Monoclinic PtBr3I from first principles

PtBr3I was modelled from PtCl3I (C2/m; itself a constructed crystal) by replacing Cl by Br.

Method
The geometry is from rVV10 (our DFT code, 420 eV cutoff) under symmetry constraints. Single-point runs followed with the hybrid HISS+SOC (our DFT code). Values from the hybrid HSE06+D3(BJ) (our DFT code) and the machine-learned potential PET-OMAD-S+D3(BJ) follow a separate relaxation.

Computing times, on virtual CPUs of a shared AMD EPYC server
Method | k-points | One run
rVV10 (our DFT code) | 5×5×5 | 53 s on 1 CPU
r2SCAN+D3(BJ) (our DFT code) | 5×5×5 | 53 s on 1 CPU
TASK (VASP) | 5×5×5 | not given
HISS+SOC (our DFT code) | 3×3×3 | 1.9 min on 6 CPUs
HSE06+D3(BJ) (our DFT code) | 3×3×3 | 33 s on 2 CPUs
PET-OMAD-S+D3(BJ) | n/a | under 1 s on 1 CPU
One run is the wall time to compute the 10-atom cell from scratch, at fixed geometry with those k-points, plus any analysis of its bands, orbitals and charges, which differs between methods. Semilocal runs correct the energies, forces and stresses of HSE06+D3(BJ) (our DFT code) for a coarse k-mesh, and a single run's time leaves them out.

The formation energy's elemental references include the Br2 molecule and the I2 molecule. HSE06+D3(BJ) (our DFT code): In tests on layered crystals, this functional made a layer's own lattice about 1% too small, and put the layers about 3% too close. HISS is a doubly range-separated hybrid on PBE, with exact exchange only at middle range. The HSE06+D3(BJ) k-mesh is coarse, which can put its gap about 0.05 eV off. The geometry comes from the rVV10 functional, which tends to make lattice constants too large, by up to about 3%.

Structure
Monoclinic, C2/m (No. 12), with a = 11.443 Å, b = 7.886 Å, c = 8.451 Å, β = 131.1°
Br 4i (0.2014, 0, 0.179), 8j (0.0129, 0.249, 0.312)
I 4i (0.7111, 0, 0.176)
Pt 4g (0, 0.246, 0)

Pt has 4 Br at 2.54 to 2.60 and 2 I at 2.71 Å.

Properties
Property | Method and value
Band gap (eV) | rVV10 gives 0.29, HSE06+D3(BJ) gives 0.97, HISS+SOC gives 1.00
Formation energy (eV/atom) | rVV10 gives −0.566, HSE06+D3(BJ) gives −0.519, PET-OMAD-S+D3(BJ) gives −0.533
Volume per atom (Å³) | rVV10 gives 28.72, HSE06+D3(BJ) gives 26.97, PET-OMAD-S+D3(BJ) gives 25.37
Bulk modulus (GPa) | rVV10 gives 29, PET-OMAD-S+D3(BJ) gives 36
Harmonic-mean electron mass (m_e) | HSE06+D3(BJ) gives 0.362
Harmonic-mean hole mass (m_e) | HSE06+D3(BJ) gives 0.70

r2SCAN+D3(BJ) in our DFT code disagrees on the harmonic-mean hole mass, giving 1.57 m_e.

Stability
At 0 K, rVV10 finds no imaginary vibration at the zone centre.